Relaxed crystal structures

HfSi2 (Cmcm), no spin, relaxed in r2SCAN:
{"group": "Cmcm", "cell": {"a": 3.656, "b": 14.594, "c": 3.642}, "sites": [["Hf", "4c", 0, 0.1058, 0.25], ["Si", "4c", 0, 0.7497, 0.25], ["Si", "4c", 0, 0.447, 0.25]]}

Sc3HfSi8 (Pmm2), relaxed in LDA:
{"group": "Pmm2", "cell": {"a": 3.618, "b": 3.68, "c": 14.154}, "sites": [["Sc", "1a", 0, 0, 0], ["Sc", "1b", 0, 0.5, 0.4989], ["Sc", "1c", 0.5, 0, 0.7955], ["Hf", "1d", 0.5, 0.5, 0.2954], ["Si", "1a", 0, 0, 0.3451], ["Si", "1a", 0, 0, 0.6475], ["Si", "1b", 0, 0.5, 0.1481], ["Si", "1b", 0, 0.5, 0.8426], ["Si", "1c", 0.5, 0, 0.1483], ["Si", "1c", 0.5, 0, 0.4562], ["Si", "1d", 0.5, 0.5, 0.6471], ["Si", "1d", 0.5, 0.5, 0.9503]]}

Sc2NiSi3 (Pmmn), relaxed in r2SCAN:
{"group": "Pmmn", "origin": 2, "cell": {"a": 3.838, "b": 3.732, "c": 13.271}, "sites": [["Sc", "2a", 0.25, 0.25, 0.183], ["Sc", "2b", 0.25, 0.75, 0.418], ["Ni", "2a", 0.25, 0.25, 0.9032], ["Si", "2a", 0.25, 0.25, 0.7381], ["Si", "2b", 0.25, 0.75, 0.6265], ["Si", "2b", 0.25, 0.75, 0.0023]]}

Sc4NiCuSi6 (Fmm2), relaxed in r2SCAN:
{"group": "Fmm2", "cell": {"a": 7.498, "b": 7.76, "c": 13.474}, "sites": [["Sc", "8b", 0.25, 0.25, 0.25], ["Sc", "8d", 0.2441, 0, -0.0024], ["Ni", "4a", 0, 0, 0.331], ["Cu", "4a", 0, 0, 0.6658], ["Si", "4a", 0, 0, 0.1703], ["Si", "4a", 0, 0, 0.8309], ["Si", "8c", 0, 0.2393, 0.4125], ["Si", "8c", 0, 0.2455, 0.5828]]}
